Relaxed point defects in AlSiTe3 (P-31m)

Each is one defect in a periodic cell, named by the atoms that it adds and removes. Nearby atoms may have rearranged, and its site needn't be the most stable one. Unless it was free, the lattice is the bulk crystal's, which may come from another functional.

Te in place of one Si atom (Al10Si9Te31, charge -3, atomic moments summing to 0.5 μB), loosely relaxed in r2SCAN+rVV10:
50
Lattice="-3.4315 -5.9436 7.1494 -10.2945 5.9436 0 -10.2945 -5.9436 -7.1494" pbc="T T T"
Te -18.294 0.014 -5.67
Te -11.444 -3.992 -5.622
Te -14.951 -2.144 -5.454
Te -10.437 -7.42 -3.558
Te -12.56 2.078 -2.001
Te -19.505 -5.936 -1.889
Te -5.744 -2.09 -1.911
Te -9.281 0.014 -1.863
Te -15.92 -7.97 -1.814
Te -9.126 -3.812 -1.765
Te -12.553 -2.137 -1.775
Te -12.58 -9.854 -1.674
Te -16.218 -0.039 -1.711
Te -12.898 -5.802 -1.554
Te -15.893 -3.77 -1.593
Si -10.354 -5.986 -1.32
Te -19.071 -2.256 -1.261
Si -13.742 0.011 -1.249
Si -6.86 0.055 -1.21
Si -17.133 -5.891 -1.105
Al -3.534 -1.82 -0.372
Al -10.19 2.043 -0.268
Al -13.72 -7.977 0.017
Al -20.67 -4.016 -0.002
Al -6.888 -3.954 -0.011
Al -10.329 -1.959 -0.022
Al -13.748 -3.968 0.197
Al -17.013 -1.937 0.386
Si -10.302 -5.944 1.006
Si -13.682 0.113 1.035
Si -6.858 0.058 1.066
Te -11.579 3.937 1.094
Si -17.182 -5.958 1.178
Te -4.613 -3.723 1.618
Te -11.251 0.106 1.64
Te -8.052 -2.038 1.727
Te -4.422 0.01 1.654
Te -8.071 2.165 1.692
Te -11.496 -8.001 1.815
Te -11.452 -3.808 1.794
Te -14.778 -6.006 1.872
Te -7.912 -5.82 1.86
Te -18.407 -3.921 1.937
Te -14.79 -1.977 1.933
Te -5.703 -5.812 5.335
Te -9.081 -3.801 5.309
Te -12.503 -1.912 5.375
Si -13.705 0.074 6.94
Al -6.791 -3.944 7.049
Al -10.301 -1.905 7.028

Te in place of one Si atom (Al10Si9Te31, charge -5, atomic moments summing to 0.5 μB), relaxed in r2SCAN+rVV10:
50
Lattice="-3.4315 -5.9436 7.1494 -10.2945 5.9436 0 -10.2945 -5.9436 -7.1494" pbc="T T T"
Te -18.27 0.03 -5.675
Te -11.428 -3.942 -5.643
Te -14.966 -2.163 -5.484
Te -10.821 -7.023 -3.557
Te -12.562 2.018 -2.105
Te -15.955 -7.971 -1.861
Te -19.485 -5.931 -1.89
Te -5.726 -2.089 -1.861
Te -9.254 -0.032 -1.854
Te -12.549 -2.17 -1.75
Te -12.518 -9.806 -1.71
Te -9.079 -3.766 -1.663
Te -16.203 -0.054 -1.723
Te -15.906 -3.763 -1.58
Te -12.981 -5.727 -1.402
Si -10.33 -5.978 -1.328
Te -19.03 -2.181 -1.343
Si -13.733 -0.008 -1.26
Si -6.836 0.061 -1.169
Si -17.116 -5.889 -1.092
Al -3.443 -1.833 -0.414
Al -10.128 2.087 -0.422
Al -13.709 -7.986 -0.026
Al -20.617 -3.979 -0.033
Al -6.867 -4 0.029
Al -10.351 -1.992 0.038
Al -13.8 -3.949 0.312
Al -17.1 -2.013 0.379
Si -10.313 -5.96 0.991
Si -13.672 0.08 1.025
Te -11.57 3.73 1.032
Si -6.829 0.064 1.111
Si -17.166 -5.984 1.19
Te -4.613 -3.773 1.627
Te -11.258 0.047 1.662
Te -4.371 0.002 1.67
Te -8.093 2.175 1.675
Te -11.482 -8.024 1.811
Te -8.035 -2.033 1.778
Te -7.93 -5.83 1.878
Te -11.436 -3.844 1.852
Te -14.856 -1.977 1.934
Te -14.797 -6.014 1.96
Te -18.403 -3.962 1.964
Te -5.727 -5.812 5.27
Te -9.057 -3.794 5.338
Te -12.455 -1.894 5.26
Si -13.677 0.076 6.902
Al -6.753 -3.965 7.027
Al -10.334 -1.883 7.017

Si in place of one Al atom (Al19Si21Te60, charge +1), relaxed in r2SCAN+rVV10:
100
Lattice="10.2945 -5.9436 -7.1494 6.863 11.8871 -7.1494 13.7261 0 7.1494" pbc="T T T"
Si 17.178 5.95 -13.159
Te 15.941 3.858 -12.527
Te 19.607 5.945 -12.526
Te 14.927 2.1 -8.922
Te 11.517 3.829 -8.916
Te 18.369 3.826 -8.921
Te 14.726 5.944 -8.927
Te 21.587 5.944 -8.921
Te 11.516 8.042 -8.926
Te 18.377 8.05 -8.921
Si 13.729 -0.014 -8.291
Si 10.288 5.942 -8.295
Si 17.161 5.941 -8.297
Si 24.023 5.938 -8.295
Si 10.293 -1.985 -7.154
Al 20.585 3.958 -7.151
Al 13.73 7.925 -7.15
Al 10.298 9.894 -7.15
Al 10.296 2.018 -7.145
Al 17.16 1.982 -7.146
Al 13.73 3.972 -7.149
Al 20.587 7.922 -7.148
Si 13.713 0.01 -6.006
Si 20.594 0.001 -6.004
Si 10.298 5.944 -6.011
Si 17.159 5.94 -6.014
Si 24.018 5.946 -6.01
Te 9.103 -3.795 -5.421
Te 15.94 -3.823 -5.385
Te 12.465 -2.108 -5.412
Te 19.379 -2.106 -5.374
Te 9.321 -0.037 -5.41
Te 16.144 -0.008 -5.373
Te 23.032 0.004 -5.383
Te 12.503 2.121 -5.38
Te 19.372 2.108 -5.376
Te 26.231 2.105 -5.382
Te 9.065 3.839 -5.382
Te 15.935 3.833 -5.385
Te 22.806 3.837 -5.38
Te 12.73 5.947 -5.382
Te 19.591 5.939 -5.384
Te 26.46 5.941 -5.384
Te 5.869 5.958 -5.372
Te 9.076 8.056 -5.386
Te 15.945 8.054 -5.39
Te 22.805 8.057 -5.385
Te 12.505 9.778 -5.381
Te 18.375 -3.83 -1.772
Te 8.069 -2.112 -1.773
Te 14.938 -2.111 -1.771
Te 4.421 -0.013 -1.772
Te 11.291 -0.003 -1.77
Te 18.171 -0.016 -1.776
Te 8.087 2.105 -1.774
Te 14.95 2.101 -1.775
Te 21.82 2.12 -1.77
Te 4.651 3.823 -1.765
Te 11.509 3.831 -1.764
Te 18.38 3.83 -1.762
Te 7.855 5.937 -1.76
Te 14.73 5.938 -1.768
Te 21.585 5.95 -1.779
Te 11.507 8.051 -1.769
Te 18.383 8.052 -1.767
Te 14.948 9.773 -1.768
Te 21.807 9.8 -1.772
Te 21.849 -2.109 -1.737
Te 24.995 -0.04 -1.737
Si 6.863 0.005 -1.146
Si 13.725 0.002 -1.143
Si 20.604 0.016 -1.145
Si 10.294 5.944 -1.138
Si 17.163 5.944 -1.138
Al 20.56 -3.981 -0.006
Al 10.291 -1.982 -0.005
Al 17.147 -1.984 -0.001
Al 3.463 1.963 0.002
Al 10.299 1.982 0.002
Al 17.161 1.98 -0.004
Al 6.874 3.963 0
Al 13.732 3.959 -0.003
Al 20.584 3.98 -0.006
Al 13.723 7.925 -0.004
Al 20.592 7.929 -0.002
Al 17.153 9.896 -0.005
Si 6.857 -0.004 1.139
Si 13.724 -0.001 1.14
Si 20.589 -0.014 1.141
Si 17.162 5.942 1.145
Te 12.503 -2.106 1.766
Te 19.37 -2.114 1.764
Te 9.292 0.008 1.767
Te 16.163 0.007 1.765
Te 12.514 2.113 1.764
Te 19.393 2.108 1.766
Te 15.953 3.832 1.773
Te 11.277 -0.001 5.37
Te 14.923 2.143 5.408
Si 13.707 0.01 6.005

Al in place of one Si atom (Al21Si19Te60, charge -1), relaxed in r2SCAN+rVV10:
100
Lattice="10.2945 -5.9436 -7.1494 6.863 11.8871 -7.1494 13.7261 0 7.1494" pbc="T T T"
Al 17.16 5.945 -12.975
Te 15.888 3.742 -12.503
Te 19.706 5.945 -12.504
Te 14.932 2.095 -8.914
Te 11.51 3.832 -8.918
Te 18.376 3.829 -8.913
Te 14.723 5.94 -8.923
Te 21.595 5.942 -8.916
Te 18.38 8.041 -8.918
Te 11.5 8.055 -8.914
Si 13.72 -0.012 -8.279
Si 10.29 5.946 -8.291
Si 17.157 5.94 -8.288
Si 24.028 5.938 -8.28
Al 10.282 1.988 -7.155
Al 13.728 7.932 -7.159
Al 13.704 -3.988 -7.135
Al 10.287 -2.011 -7.136
Al 17.147 1.974 -7.149
Al 13.723 3.959 -7.149
Al 20.6 3.964 -7.149
Al 27.486 3.964 -7.13
Al 20.595 7.921 -7.144
Al 10.277 9.932 -7.136
Si 13.721 -0.003 -5.996
Si 20.59 -0.002 -6.012
Si 17.16 5.945 -6.006
Si 24.023 5.945 -5.997
Si 10.292 5.951 -6.007
Te 15.965 -3.814 -5.393
Te 9.022 -3.736 -5.363
Te 12.513 -2.103 -5.358
Te 19.371 -2.1 -5.375
Te 9.295 0.029 -5.393
Te 16.158 0 -5.371
Te 23.02 0.002 -5.379
Te 12.506 2.113 -5.377
Te 19.369 2.108 -5.388
Te 26.206 2.091 -5.394
Te 9.081 3.844 -5.377
Te 15.944 3.838 -5.379
Te 22.806 3.838 -5.373
Te 5.863 5.906 -5.394
Te 12.73 5.946 -5.382
Te 19.592 5.939 -5.374
Te 26.448 5.943 -5.359
Te 9.082 8.054 -5.369
Te 15.94 8.053 -5.381
Te 22.801 8.056 -5.374
Te 12.538 9.768 -5.388
Te 18.378 -3.846 -1.76
Te 8.092 -2.104 -1.775
Te 14.946 -2.116 -1.768
Te 21.8 -2.102 -1.785
Te 4.442 -0.001 -1.793
Te 11.294 -0.001 -1.781
Te 18.151 0.002 -1.783
Te 25.015 -0.007 -1.761
Te 8.086 2.099 -1.781
Te 14.933 2.098 -1.777
Te 21.795 2.112 -1.788
Te 4.644 3.824 -1.758
Te 11.512 3.833 -1.772
Te 18.365 3.823 -1.782
Te 7.861 5.941 -1.778
Te 14.723 5.931 -1.782
Te 21.581 5.953 -1.766
Te 11.515 8.048 -1.782
Te 18.366 8.035 -1.792
Te 14.956 9.775 -1.758
Te 21.804 9.777 -1.759
Si 20.587 0.001 -1.153
Si 17.156 5.937 -1.153
Si 6.864 -0.001 -1.145
Si 13.723 -0.007 -1.142
Si 10.295 5.945 -1.146
Al 20.616 -3.969 0.017
Al 10.293 -1.98 -0.004
Al 17.16 -1.978 -0.004
Al 10.287 1.979 -0.003
Al 17.153 1.976 -0.005
Al 6.869 3.958 -0.007
Al 13.729 3.962 -0.004
Al 20.587 3.956 -0.012
Al 13.725 7.919 -0.008
Al 20.574 7.952 0.017
Si 6.867 0.003 1.137
Si 13.723 0.001 1.141
Si 20.585 0.002 1.13
Si 17.154 5.938 1.13
Te 12.506 -2.104 1.77
Te 19.348 -2.091 1.758
Te 9.3 0.002 1.77
Te 16.154 -0.002 1.773
Te 12.501 2.112 1.761
Te 19.366 2.11 1.758
Te 15.938 3.833 1.762
Te 11.293 -0.004 5.387
Te 14.939 2.098 5.383
Si 13.724 -0.004 6.107
